Relaxed structures from a DFT study of these cases:
- Mo vacancy in Mo5Si3 (I4/mcm)
- Si vacancy in Mo5Si3 (I4/mcm)
- interstitial Si in Mo5Si3 (I4/mcm)
- interstitial Mo in Mo5Si3 (I4/mcm)
- Mo on Si's site in Mo5Si3 (I4/mcm)
- Si on Mo's site in Mo5Si3 (I4/mcm)

They can include metastable forms and reference structures, such as a clean host or a free molecule. Learned potentials proposed many of the starting structures, and made any amorphous part.

A periodic cell (Mo121Si72), relaxed in r2SCAN:
193
Lattice="-9.6414 9.6414 0 -9.6414 -9.6414 0 0 9.6414 14.6871" pbc="T T T"
Mo -10.385 -7.469 0.003
Mo -12.29 -5.564 0.003
Mo -6.994 -4.078 0.003
Mo -8.899 -2.173 0.003
Si -16.079 -1.617 0.007
Si -12.846 1.616 0.007
Si -8.06 3.238 0.083
Si -11.224 6.403 0.083
Mo -9.642 -4.821 1.225
Mo -14.463 0 1.216
Si -9.636 -0.011 1.215
Mo -4.821 0 1.224
Mo -10.471 3.991 1.233
Si -14.473 4.826 1.215
Si -4.81 4.814 1.215
Mo -8.809 5.653 1.232
Si -9.648 9.652 1.215
Mo -12.294 -4.082 2.443
Mo -5.553 -2.664 2.448
Mo -10.381 -2.169 2.443
Si -12.849 -1.614 2.436
Mo -7.484 -0.732 2.448
Mo -2.158 0.731 2.448
Si -16.076 1.613 2.436
Si -6.446 1.625 2.43
Mo -18.544 2.168 2.443
Mo -4.089 2.663 2.448
Mo -16.631 4.081 2.443
Si -12.838 8.016 2.43
Si -8.023 -3.203 2.453
Mo -11.788 0.69 2.451
Mo -8.949 2.125 2.469
Mo -13.772 2.674 2.451
Si -1.619 3.202 2.453
Mo -6.947 4.127 2.469
Mo -12.337 5.513 2.469
Mo -5.512 6.966 2.451
Mo -10.335 7.515 2.469
Mo -7.496 8.95 2.451
Si -11.423 3.039 3.156
Si -7.86 6.602 3.159
Mo -9.642 -4.821 3.668
Mo -14.463 -0.001 3.683
Si -9.635 -0.019 3.687
Mo -4.821 0 3.669
Si -14.482 4.828 3.687
Mo -9.642 4.82 3.674
Si -4.802 4.813 3.687
Si -9.649 9.66 3.687
Si -11.252 -3.211 4.897
Mo -8.899 -2.17 4.893
Si -6.435 -1.614 4.888
Mo -11.801 -0.75 4.913
Mo -7.471 0.734 4.918
Si -12.831 1.631 4.92
Si -3.208 1.613 4.888
Mo -5.556 2.65 4.918
Mo -15.212 2.661 4.913
Si -17.673 3.21 4.897
Si -8.031 3.209 4.866
Mo -2.651 4.077 4.893
Mo -16.633 5.564 4.893
Si -11.253 6.431 4.866
Mo -13.728 6.991 4.918
Mo -4.072 6.98 4.913
Si -6.453 8.01 4.92
Mo -11.812 8.906 4.918
Mo -7.483 10.39 4.913
Mo -10.385 11.811 4.893
Mo -10.304 2.078 5.057
Mo -12.384 4.158 5.057
Mo -6.899 5.482 5.058
Mo -8.98 7.563 5.058
Mo -9.642 -4.821 6.122
Si -9.623 -0.051 6.149
Mo -14.463 0 6.115
Mo -4.821 0 6.113
Si -14.514 4.839 6.149
Mo -9.642 4.82 6.144
Si -4.77 4.802 6.149
Si -9.66 9.692 6.149
Si -8.032 -3.212 7.345
Si -12.849 -1.614 7.339
Si -16.076 1.613 7.339
Si -6.415 1.594 7.344
Si -11.259 3.203 7.344
Si -1.61 3.211 7.345
Si -8.025 6.438 7.344
Si -12.868 8.047 7.344
Mo -10.384 -2.169 7.352
Mo -7.48 -0.746 7.354
Mo -11.805 0.732 7.362
Mo -8.86 2.155 7.4
Mo -13.73 2.657 7.362
Mo -4.076 2.659 7.355
Mo -6.976 4.039 7.4
Mo -16.631 4.078 7.352
Mo -12.307 5.602 7.4
Mo -2.653 5.562 7.352
Mo -15.208 6.982 7.354
Mo -5.553 6.983 7.362
Mo -10.423 7.486 7.4
Mo -7.479 8.909 7.362
Mo -11.803 10.386 7.355
Mo -8.9 11.809 7.352
Si -9.643 -0.003 8.574
Si -14.465 4.819 8.574
Mo -9.642 4.82 8.568
Si -4.818 4.821 8.574
Mo -14.462 9.641 8.566
Si -9.641 9.644 8.574
Mo -4.821 9.641 8.564
Mo -9.642 14.462 8.571
Mo -8.899 -2.159 9.78
Mo -11.806 -0.746 9.786
Mo -7.478 0.748 9.788
Si -12.855 1.607 9.787
Mo -10.391 2.165 9.791
Mo -15.208 2.656 9.786
Mo -5.569 2.657 9.788
Si -8.033 3.212 9.798
Mo -12.297 4.071 9.791
Mo -2.662 4.078 9.78
Mo -16.621 5.563 9.78
Mo -6.987 5.57 9.791
Si -11.25 6.429 9.798
Si -1.609 6.429 9.778
Mo -13.715 6.984 9.788
Mo -4.076 6.985 9.786
Mo -8.892 7.476 9.791
Si -16.074 8.03 9.775
Si -6.429 8.033 9.787
Mo -11.806 8.893 9.788
Mo -7.477 10.387 9.786
Si -12.851 11.253 9.775
Mo -10.384 11.8 9.78
Si -8.033 12.853 9.778
Si -9.643 0.007 10.999
Si -14.455 4.819 10.999
Mo -9.642 4.82 11.015
Si -4.828 4.821 10.999
Mo -14.462 9.641 11.005
Si -9.641 9.634 10.999
Mo -4.821 9.641 11.011
Mo -9.642 14.462 11.019
Mo -11.807 0.745 12.224
Si -6.438 1.617 12.238
Mo -8.902 2.177 12.215
Mo -13.717 2.655 12.224
Si -11.253 3.209 12.24
Mo -6.998 4.08 12.215
Mo -12.286 5.56 12.215
Mo -2.684 5.578 12.188
Si -17.67 6.434 12.225
Si -8.03 6.432 12.24
Mo -15.191 6.999 12.188
Mo -5.566 6.986 12.224
Mo -10.382 7.464 12.215
Mo -0.758 7.504 12.187
Si -12.845 8.024 12.238
Si -3.218 8.038 12.241
Mo -17.104 8.913 12.188
Mo -7.476 8.896 12.224
Mo -11.821 10.37 12.188
Si -6.424 11.244 12.241
Mo -8.884 11.779 12.188
Mo -13.734 12.283 12.188
Si -11.255 12.849 12.226
Mo -6.958 13.704 12.187
Si -9.665 0.078 13.415
Si -14.384 4.797 13.415
Si -4.899 4.843 13.415
Si -9.619 9.563 13.415
Mo -9.642 4.82 13.464
Mo -14.462 9.641 13.456
Mo -4.821 9.641 13.466
Mo -9.641 14.462 13.503
Mo -10.342 11.628 14.485
Mo -12.476 13.762 14.485
Mo -6.807 15.161 14.484
Mo -8.942 17.297 14.484
Si -8.032 3.21 14.679
Si -11.252 6.431 14.679
Mo -13.717 6.974 14.654
Mo -4.067 6.974 14.677
Si -6.434 8.028 14.686
Mo -11.795 8.895 14.655
Mo -2.154 8.887 14.676
Mo -17.13 10.387 14.654
Mo -7.488 10.395 14.677
Si -3.208 11.254 14.685
Mo -15.208 12.308 14.655
Mo -5.575 12.308 14.676

A periodic cell (Mo121Si72), relaxed in r2SCAN:
193
Lattice="-9.6414 9.6414 0 -9.6414 -9.6414 0 0 9.6414 14.6871" pbc="T T T"
Si -8.04 -6.417 0.002
Mo -8.906 -2.164 0.003
Mo -2.156 -0.755 0.011
Mo -11.797 -0.725 0.015
Mo -7.477 0.706 0
Mo -17.144 0.805 0.018
Mo -10.396 2.171 0.004
Mo -15.19 2.667 0.004
Mo -5.565 2.662 0.037
Si -11.217 6.428 -0.001
Mo -13.817 -2.672 0.065
Mo -8.911 7.575 0.056
Mo -7.009 5.229 0.522
Si -16.116 -1.475 0.574
Mo -9.658 -4.811 1.216
Si -9.644 0.002 1.223
Mo -4.816 -0.011 1.217
Si -14.455 4.823 1.218
Mo -9.615 4.797 1.244
Si -9.658 9.67 1.247
Mo -14.405 0.074 1.259
Si -4.746 4.772 1.311
Si -8.035 -3.213 2.432
Mo -5.561 -2.665 2.435
Mo -10.385 -2.153 2.444
Mo -7.488 -0.756 2.447
Si -6.429 1.559 2.448
Si -1.622 3.211 2.442
Mo -16.623 4.086 2.44
Mo -12.297 5.566 2.45
Si -12.85 8.026 2.445
Mo -12.292 -4.07 2.47
Si -12.849 -1.605 2.452
Mo -2.164 0.736 2.451
Mo -11.793 0.751 2.459
Si -16.074 1.631 2.462
Mo -8.899 2.136 2.476
Mo -18.553 2.173 2.453
Mo -4.081 2.636 2.482
Mo -13.713 2.676 2.457
Si -11.251 3.208 2.45
Mo -10.395 7.483 2.493
Si -8.022 6.461 2.567
Mo -5.518 6.941 2.609
Mo -7.536 8.97 2.593
Mo -6.957 3.969 2.681
Mo -9.647 -4.819 3.66
Mo -14.46 0.011 3.701
Si -9.642 -0.001 3.668
Mo -4.812 -0.007 3.672
Si -14.459 4.819 3.656
Mo -9.638 4.805 3.686
Si -4.791 4.791 3.741
Si -9.676 9.662 3.704
Si -11.25 -3.209 4.89
Mo -8.902 -2.16 4.876
Si -6.432 -1.614 4.872
Mo -11.802 -0.741 4.895
Mo -7.477 0.739 4.895
Si -12.853 1.613 4.897
Si -3.205 1.609 4.902
Mo -10.392 2.152 4.903
Mo -15.213 2.664 4.891
Si -17.68 3.221 4.882
Mo -12.298 4.072 4.883
Mo -2.651 4.075 4.92
Mo -16.621 5.561 4.865
Si -11.247 6.432 4.879
Mo -13.712 6.976 4.868
Mo -4.061 6.982 4.946
Mo -8.903 7.484 4.938
Si -6.44 8.036 4.939
Mo -11.805 8.901 4.903
Mo -7.488 10.418 4.944
Mo -10.387 11.807 4.907
Mo -5.556 2.642 4.955
Si -8.042 3.194 4.963
Mo -6.977 5.566 4.968
Mo -9.64 -4.817 6.106
Mo -14.466 -0.001 6.133
Si -9.645 0 6.103
Mo -4.823 0.002 6.109
Si -14.459 4.815 6.083
Mo -9.643 4.823 6.13
Si -9.642 9.645 6.136
Si -4.815 4.817 6.157
Si -8.036 -3.202 7.3
Mo -10.418 -2.154 7.295
Mo -7.484 -0.738 7.301
Mo -11.807 0.745 7.332
Mo -8.901 2.163 7.336
Mo -13.717 2.651 7.319
Si -11.25 3.205 7.338
Si -1.613 3.211 7.342
Mo -16.623 4.061 7.294
Mo -12.284 5.556 7.284
Mo -2.664 5.571 7.348
Mo -15.207 6.977 7.271
Mo -10.38 7.477 7.344
Si -12.835 8.042 7.276
Mo -11.793 10.392 7.336
Si -6.432 11.25 7.349
Mo -8.901 11.802 7.344
Si -6.432 1.606 7.36
Mo -4.072 2.657 7.357
Mo -6.976 4.071 7.372
Si -8.028 6.432 7.368
Mo -5.561 6.979 7.374
Si -3.221 8.039 7.357
Mo -7.482 8.902 7.363
Si -9.662 0.035 8.535
Si -14.433 4.791 8.499
Mo -9.653 14.46 8.538
Mo -9.634 4.812 8.567
Si -4.819 4.818 8.584
Mo -14.447 9.638 8.553
Si -9.64 9.642 8.572
Mo -4.822 9.647 8.579
Mo -8.97 -2.106 9.647
Mo -16.583 5.518 9.63
Mo -13.611 6.957 9.559
Mo -7.483 0.754 9.747
Si -16.102 8.022 9.672
Mo -11.814 -0.73 9.786
Si -12.852 1.622 9.797
Mo -10.378 2.164 9.788
Mo -15.212 2.65 9.769
Mo -5.566 2.656 9.789
Si -8.026 3.209 9.794
Mo -12.277 4.081 9.757
Mo -2.676 4.071 9.782
Mo -6.976 5.561 9.804
Si -11.2 6.429 9.792
Si -1.631 6.433 9.778
Mo -4.086 6.982 9.799
Mo -8.885 7.488 9.792
Si -6.428 8.035 9.807
Mo -11.778 8.899 9.763
Mo -7.488 10.385 9.796
Si -12.85 11.251 9.789
Mo -10.392 11.793 9.781
Si -8.036 12.849 9.787
Si -14.414 4.746 10.929
Si -9.67 0.016 10.992
Mo -9.631 4.816 11.022
Si -4.823 4.814 11.021
Mo -14.439 9.615 10.995
Si -9.643 9.644 11.016
Mo -4.83 9.658 11.023
Mo -9.716 14.405 10.981
Si -17.808 6.475 11.665
Mo -14.871 7.009 11.718
Mo -11.808 0.752 12.243
Mo -8.886 2.156 12.228
Si -11.255 3.205 12.242
Mo -6.978 4.066 12.243
Mo -2.667 5.549 12.236
Mo -12.303 5.565 12.202
Si -8.016 6.429 12.246
Mo -5.558 6.976 12.245
Mo -10.348 7.477 12.239
Mo -0.805 7.503 12.221
Si -3.225 8.04 12.238
Mo -17.216 8.911 12.183
Mo -7.478 8.906 12.236
Mo -11.812 10.396 12.236
Si -16.069 11.217 12.24
Mo -8.917 11.797 12.224
Mo -13.733 12.296 12.242
Mo -6.969 13.817 12.174
Mo -13.73 2.683 12.253
Si -12.751 8.068 12.335
Si -6.447 11.299 12.253
Si -11.238 12.869 12.321
Mo -9.503 14.582 13.441
Si -9.648 0.006 13.463
Mo -9.649 4.829 13.462
Si -4.819 4.819 13.463
Si -14.511 4.87 13.463
Mo -16.384 6.743 13.463
Mo -14.582 9.503 13.485
Si -9.645 9.645 13.463
Mo -4.829 9.649 13.465
Si -12.869 11.238 14.605
Si -8.068 12.751 14.592
Mo -10.393 2.166 14.683
Mo -12.324 4.089 14.673
Mo -6.976 5.558 14.681
Si -11.299 6.447 14.673
Mo -4.066 6.978 14.684
Si -6.429 8.016 14.681
Si -3.205 11.255 14.684
Mo -12.296 13.733 14.684

A periodic cell (Mo121Si72), relaxed in r2SCAN:
193
Lattice="-9.6414 9.6414 0 -9.6414 -9.6414 0 0 9.6414 14.6871" pbc="T T T"
Mo -10.379 -7.487 0.017
Si -8.029 -6.433 0.019
Mo -6.975 -4.083 0.017
Si -11.252 -3.211 0.001
Mo -4.076 -2.658 0.02
Si -16.067 -1.589 0.011
Si -6.431 -1.614 0.016
Mo -2.163 -0.745 0.02
Mo -17.125 0.743 0.015
Si -12.873 1.605 0.011
Si -3.206 1.611 0.016
Mo -15.205 2.663 0.015
Mo -12.305 4.072 -0.001
Si -11.252 6.432 0.009
Mo -8.893 7.484 -0.001
Mo -9.639 -4.823 1.232
Si -9.679 -0.087 1.171
Mo -14.464 0.002 1.236
Mo -4.827 0.007 1.233
Si -14.459 4.82 1.24
Mo -9.644 4.824 1.204
Si -4.734 4.859 1.171
Si -9.641 9.638 1.24
Mo -9.036 2.043 2.167
Mo -6.864 4.215 2.167
Mo -7.497 -0.758 2.407
Mo -11.808 0.737 2.445
Si -6.453 1.633 2.371
Mo -4.063 2.676 2.407
Mo -5.558 6.987 2.445
Mo -12.286 -4.075 2.451
Si -8.031 -3.211 2.456
Mo -5.565 -2.659 2.454
Mo -10.387 -2.176 2.451
Si -12.852 -1.61 2.452
Mo -2.162 0.744 2.454
Si -16.075 1.613 2.458
Mo -18.544 2.157 2.458
Mo -13.722 2.66 2.456
Si -11.268 3.217 2.451
Si -1.609 3.21 2.456
Mo -16.619 4.082 2.458
Mo -12.304 5.564 2.452
Si -8.038 6.447 2.451
Mo -10.385 7.483 2.452
Si -12.861 8.041 2.472
Mo -7.481 8.901 2.456
Mo -9.638 -4.824 3.679
Mo -14.464 0.002 3.688
Si -9.662 -0.006 3.652
Mo -4.854 0.033 3.68
Si -14.46 4.823 3.68
Mo -9.629 4.808 3.681
Si -4.815 4.841 3.652
Si -9.644 9.639 3.68
Si -7.87 3.05 3.849
Si -11.257 -3.205 4.904
Mo -8.905 -2.158 4.896
Si -6.436 -1.608 4.903
Mo -11.802 -0.733 4.9
Mo -7.534 0.716 4.891
Si -12.804 1.626 4.904
Si -3.213 1.615 4.903
Mo -10.262 2.196 4.885
Mo -15.194 2.659 4.897
Mo -5.537 2.713 4.891
Si -17.664 3.202 4.902
Mo -12.3 4.093 4.903
Mo -2.662 4.084 4.896
Mo -7.017 5.441 4.885
Mo -16.623 5.563 4.899
Si -11.249 6.428 4.894
Mo -13.725 6.987 4.896
Mo -4.088 6.981 4.9
Mo -8.914 7.479 4.903
Si -6.446 7.983 4.904
Mo -11.807 8.904 4.896
Mo -7.48 10.374 4.897
Mo -10.383 11.802 4.899
Si -7.89 3.069 5.946
Mo -9.637 -4.826 6.117
Mo -14.468 0.006 6.118
Si -9.675 -0.005 6.132
Mo -4.853 0.033 6.138
Si -14.461 4.823 6.122
Mo -9.646 4.825 6.137
Si -4.816 4.855 6.132
Si -9.644 9.64 6.122
Mo -10.389 -2.169 7.345
Mo -13.745 2.657 7.348
Mo -16.619 4.084 7.343
Mo -2.652 5.568 7.345
Si -17.674 6.424 7.343
Mo -15.203 6.979 7.349
Si -12.86 8.04 7.325
Si -3.214 8.035 7.349
Mo -7.478 8.924 7.348
Mo -11.799 10.382 7.349
Si -6.441 11.262 7.343
Mo -8.905 11.799 7.343
Si -11.245 12.853 7.343
Mo -7.519 -0.768 7.36
Mo -11.819 0.754 7.366
Mo -4.053 2.698 7.36
Si -11.306 3.239 7.358
Mo -12.311 5.569 7.354
Si -8.059 6.485 7.358
Mo -5.575 6.998 7.366
Mo -10.39 7.49 7.354
Mo -6.532 1.711 7.508
Mo -9.137 2.051 7.606
Mo -6.872 4.316 7.606
Si -9.69 -0.092 8.634
Si -14.461 4.821 8.567
Mo -9.647 4.827 8.612
Si -4.728 4.869 8.634
Mo -14.454 9.633 8.575
Si -9.641 9.641 8.567
Mo -4.83 9.651 8.572
Mo -9.638 14.459 8.568
Mo -8.897 -2.188 9.816
Mo -11.818 -0.739 9.824
Si -12.874 1.611 9.802
Mo -15.208 2.667 9.796
Si -7.984 3.163 9.793
Mo -12.31 4.074 9.815
Mo -2.633 4.076 9.816
Mo -16.62 5.556 9.79
Si -11.251 6.43 9.809
Si -1.612 6.433 9.797
Mo -13.719 6.974 9.794
Mo -4.082 6.998 9.824
Mo -8.895 7.489 9.815
Si -16.07 8.016 9.791
Si -6.432 8.054 9.802
Mo -11.795 8.898 9.794
Mo -7.487 10.387 9.796
Si -12.837 11.249 9.791
Mo -10.377 11.799 9.79
Si -8.03 12.851 9.782
Mo -7.515 0.661 9.853
Mo -10.435 2.154 9.923
Mo -5.481 2.694 9.853
Mo -6.975 5.615 9.923
Si -14.459 4.823 11.01
Mo -9.619 4.798 11.032
Mo -14.468 9.647 11.017
Si -9.644 9.639 11.01
Mo -4.819 9.64 11.026
Mo -9.639 14.46 11.014
Si -9.657 -0.019 11.062
Si -4.801 4.836 11.062
Si -6.432 1.611 12.235
Mo -13.716 2.657 12.238
Mo -12.294 5.57 12.24
Si -17.677 6.429 12.23
Mo -15.199 6.986 12.225
Mo -10.39 7.473 12.24
Si -12.854 8.034 12.229
Mo -7.478 8.895 12.238
Mo -11.807 10.378 12.225
Si -6.429 11.25 12.23
Mo -8.897 11.8 12.218
Si -11.25 12.856 12.23
Mo -6.979 13.718 12.218
Mo -11.812 0.735 12.278
Mo -8.893 2.157 12.28
Si -11.253 3.209 12.265
Mo -6.978 4.072 12.28
Mo -2.655 5.571 12.26
Si -8.03 6.433 12.265
Mo -5.556 6.991 12.278
Mo -0.75 7.476 12.26
Si -3.21 8.031 12.262
Mo -17.116 8.88 12.281
Mo -13.7 12.296 12.281
Si -14.451 4.822 13.438
Si -9.643 9.63 13.438
Si -9.643 -0.004 13.488
Mo -9.639 4.818 13.476
Si -4.817 4.822 13.488
Mo -14.467 9.646 13.465
Mo -4.82 9.641 13.473
Mo -9.637 14.458 13.458
Mo -10.443 11.795 14.587
Si -8.026 12.846 14.644
Mo -6.974 15.264 14.587
Mo -12.279 4.073 14.671
Mo -13.717 6.994 14.666
Mo -8.893 7.459 14.671
Mo -11.815 8.896 14.666
Mo -7.484 10.372 14.65
Mo -5.551 12.304 14.65

A periodic cell (Mo120Si71), relaxed in r2SCAN:
191
Lattice="-9.6414 9.6414 0 -9.6414 -9.6414 0 0 9.6414 14.6871" pbc="T T T"
Mo -12.304 -5.56 0.001
Mo -13.723 -2.663 -0.001
Mo -8.902 -2.158 0.001
Si -16.074 -1.611 0
Mo -11.799 -0.739 -0.001
Mo -17.124 0.743 0.001
Mo -7.48 0.744 0.004
Si -12.851 1.612 0
Mo -10.386 2.157 0.013
Mo -15.205 2.662 0.001
Mo -5.565 2.66 0.004
Mo -12.301 4.079 0.001
Mo -6.978 5.565 0.013
Si -11.253 6.432 0.001
Mo -8.899 7.48 0.001
Mo -9.642 -4.82 1.224
Mo -14.462 0 1.224
Si -9.641 0 1.224
Mo -4.819 -0.002 1.222
Si -14.463 4.82 1.223
Mo -9.641 4.82 1.218
Si -4.821 4.82 1.224
Si -9.641 9.642 1.223
Mo -12.302 -4.081 2.448
Si -8.029 -3.21 2.446
Mo -5.562 -2.662 2.445
Mo -10.381 -2.16 2.448
Si -12.849 -1.613 2.445
Mo -7.482 -0.742 2.449
Mo -2.159 0.741 2.445
Si -16.073 1.611 2.449
Si -6.431 1.611 2.446
Mo -18.54 2.16 2.446
Mo -8.898 2.16 2.45
Mo -13.72 2.661 2.447
Mo -4.079 2.661 2.449
Si -11.253 3.208 2.45
Si -1.611 3.208 2.446
Mo -16.622 4.078 2.446
Mo -6.981 4.078 2.45
Mo -12.302 5.56 2.448
Si -8.029 6.432 2.45
Mo -10.381 7.481 2.448
Mo -7.482 8.899 2.447
Mo -11.8 0.741 2.451
Mo -5.562 6.98 2.451
Si -12.849 8.028 2.45
Mo -9.641 -4.821 3.678
Mo -14.46 -0.002 3.674
Si -9.641 0 3.673
Mo -4.82 0 3.672
Si -14.462 4.82 3.672
Mo -9.642 4.822 3.671
Si -4.821 4.82 3.673
Si -9.641 9.641 3.672
Si -11.253 -3.209 4.894
Mo -8.899 -2.161 4.895
Si -6.433 -1.611 4.896
Mo -11.8 -0.742 4.898
Mo -7.483 0.743 4.895
Si -12.852 1.613 4.903
Si -3.21 1.612 4.896
Mo -10.384 2.158 4.9
Mo -15.206 2.66 4.892
Mo -5.564 2.662 4.895
Si -17.674 3.212 4.91
Si -8.031 3.211 4.899
Mo -12.304 4.081 4.895
Mo -2.659 4.079 4.895
Mo -16.619 5.565 4.883
Mo -6.979 5.563 4.9
Si -11.255 6.434 4.903
Mo -13.723 6.978 4.896
Mo -4.079 6.979 4.898
Mo -8.902 7.483 4.895
Si -6.434 8.031 4.903
Mo -11.799 8.902 4.896
Mo -7.48 10.385 4.892
Mo -10.386 11.798 4.883
Mo -9.642 -4.82 6.134
Mo -14.468 0.006 6.124
Si -9.642 -0.003 6.122
Mo -4.819 -0.001 6.122
Si -14.468 4.815 6.122
Mo -9.643 4.823 6.122
Si -4.817 4.821 6.122
Si -9.635 9.647 6.122
Si -8.027 -3.207 7.342
Mo -10.376 -2.174 7.349
Si -12.846 -1.616 7.337
Mo -7.481 -0.74 7.346
Mo -11.802 0.737 7.348
Si -6.434 1.613 7.345
Mo -8.903 2.158 7.345
Mo -13.733 2.662 7.349
Mo -4.081 2.661 7.346
Si -11.259 3.209 7.348
Si -1.614 3.206 7.342
Mo -16.636 4.091 7.34
Mo -6.979 4.082 7.345
Mo -12.31 5.561 7.347
Mo -2.646 5.555 7.349
Si -8.029 6.438 7.348
Mo -15.202 6.977 7.339
Mo -5.558 6.982 7.348
Mo -10.381 7.489 7.347
Si -12.848 8.027 7.35
Mo -7.483 8.912 7.349
Mo -11.797 10.381 7.339
Mo -8.912 11.816 7.34
Si -6.446 11.266 7.379
Si -9.643 -0.002 8.568
Si -14.489 4.81 8.572
Mo -9.643 4.822 8.57
Si -4.819 4.823 8.568
Mo -14.462 9.641 8.569
Mo -4.812 9.633 8.566
Si -9.631 9.669 8.572
Mo -9.558 14.379 8.597
Mo -8.887 -2.163 9.791
Mo -11.795 -0.767 9.791
Mo -7.483 0.735 9.791
Si -12.86 1.612 9.791
Mo -10.391 2.16 9.791
Mo -15.246 2.634 9.791
Mo -5.556 2.662 9.791
Si -8.029 3.208 9.791
Mo -12.32 4.079 9.791
Mo -2.657 4.066 9.791
Mo -16.672 5.534 9.791
Mo -6.981 5.571 9.791
Si -11.256 6.435 9.791
Si -1.563 6.384 9.791
Mo -13.727 6.97 9.791
Mo -4.053 6.974 9.791
Mo -8.9 7.499 9.791
Si -16.066 8.016 9.791
Si -6.433 8.039 9.791
Mo -11.791 8.906 9.791
Mo -7.455 10.425 9.791
Si -12.837 11.245 9.791
Mo -10.355 11.851 9.791
Si -9.643 -0.002 11.015
Si -14.489 4.81 11.011
Mo -9.643 4.822 11.013
Si -4.819 4.823 11.015
Mo -14.462 9.641 11.014
Mo -4.812 9.633 11.017
Si -9.631 9.669 11.011
Mo -9.558 14.379 10.986
Mo -11.802 0.737 12.235
Si -6.434 1.613 12.238
Mo -8.903 2.158 12.238
Mo -13.733 2.662 12.234
Si -11.259 3.209 12.235
Mo -6.979 4.082 12.238
Mo -12.31 5.561 12.236
Mo -2.646 5.555 12.233
Si -17.668 6.435 12.241
Si -8.029 6.438 12.235
Mo -15.202 6.977 12.244
Mo -5.558 6.982 12.235
Mo -10.381 7.489 12.236
Mo -0.735 7.467 12.233
Si -12.848 8.027 12.233
Si -3.205 8.025 12.246
Mo -17.123 8.902 12.237
Mo -7.483 8.912 12.234
Mo -11.797 10.381 12.244
Si -6.446 11.266 12.203
Mo -8.912 11.816 12.243
Mo -13.722 12.302 12.237
Si -11.256 12.847 12.241
Mo -6.995 13.733 12.243
Mo -9.642 14.462 13.449
Si -9.642 -0.003 13.461
Si -14.468 4.815 13.461
Mo -9.643 4.823 13.461
Si -4.817 4.821 13.461
Mo -14.461 9.64 13.461
Si -9.635 9.647 13.461
Mo -4.827 9.648 13.459
Mo -10.384 2.158 14.683
Si -8.031 3.211 14.684
Mo -6.979 5.563 14.683
Si -11.255 6.434 14.68
Mo -4.079 6.979 14.685
Si -6.434 8.031 14.68
Mo -2.158 8.9 14.685
Si -3.21 11.255 14.68
Si -8.033 12.854 14.673
